Relaxed structures: P6/mmm YSi2(11-20) on P63/mmc MoTe2(0001)

3 cells of YSi2(11-20) on 8 of MoTe2(0001), with [1-100] along [11-20]; the film is strained by +3.0% and +0.7% in the plane and −1.4% along its normal. The learned potential PET-MAD placed the film on the substrate, for up to three pairs of terminations. DFT then relaxed up to 6 Å on each side of the interface, with the rest of the substrate held and the rest of the film rigid, and the same atoms of each slab alone.

The strained slab of P6/mmm YSi2(11-20) alone (36 Si and 18 Y atoms), relaxed in r2SCAN+rVV10:
54
Lattice="7.0916 0 0 0 12.2831 0 0 0 24" pbc="T T F"
Si 3.104 0.99 6.964
Si 5.558 0.989 6.964
Si 3.104 5.084 6.964
Si 5.558 5.083 6.964
Si 3.104 9.178 6.964
Si 5.558 9.178 6.964
Y 0.784 3.037 7.213
Y 0.784 7.131 7.213
Y 0.784 11.226 7.213
Si 1.975 0.989 9.011
Si 6.684 0.99 9.013
Y 4.33 3.037 8.984
Si 1.975 5.083 9.012
Si 6.684 5.084 9.013
Y 4.33 7.131 8.984
Si 1.975 9.177 9.011
Si 6.684 9.178 9.013
Y 4.33 11.225 8.984
Si 3.161 0.991 11.016
Si 5.492 0.987 11.014
Y 0.782 3.036 11.034
Si 3.161 5.085 11.016
Si 5.492 5.081 11.014
Y 0.782 7.131 11.034
Si 3.161 9.18 11.016
Si 5.492 9.175 11.014
Y 0.781 11.225 11.034
Si 1.943 0.985 12.987
Si 6.71 0.993 12.985
Y 4.327 3.036 12.976
Si 1.943 5.079 12.987
Si 6.71 5.088 12.985
Y 4.327 7.131 12.976
Si 1.943 9.174 12.987
Si 6.71 9.182 12.985
Y 4.327 11.225 12.976
Si 3.124 0.993 14.981
Si 5.535 0.987 14.98
Y 0.781 3.034 15.038
Si 3.124 5.087 14.981
Si 5.535 5.082 14.98
Y 0.781 7.128 15.038
Si 3.124 9.181 14.981
Si 5.535 9.176 14.98
Y 0.781 11.223 15.038
Y 4.325 3.037 16.759
Y 4.325 7.132 16.759
Y 4.325 11.226 16.759
Si 2.02 0.989 17.049
Si 2.02 5.083 17.049
Si 2.02 9.178 17.049
Si 6.636 0.984 17.051
Si 6.636 5.078 17.051
Si 6.636 9.172 17.051
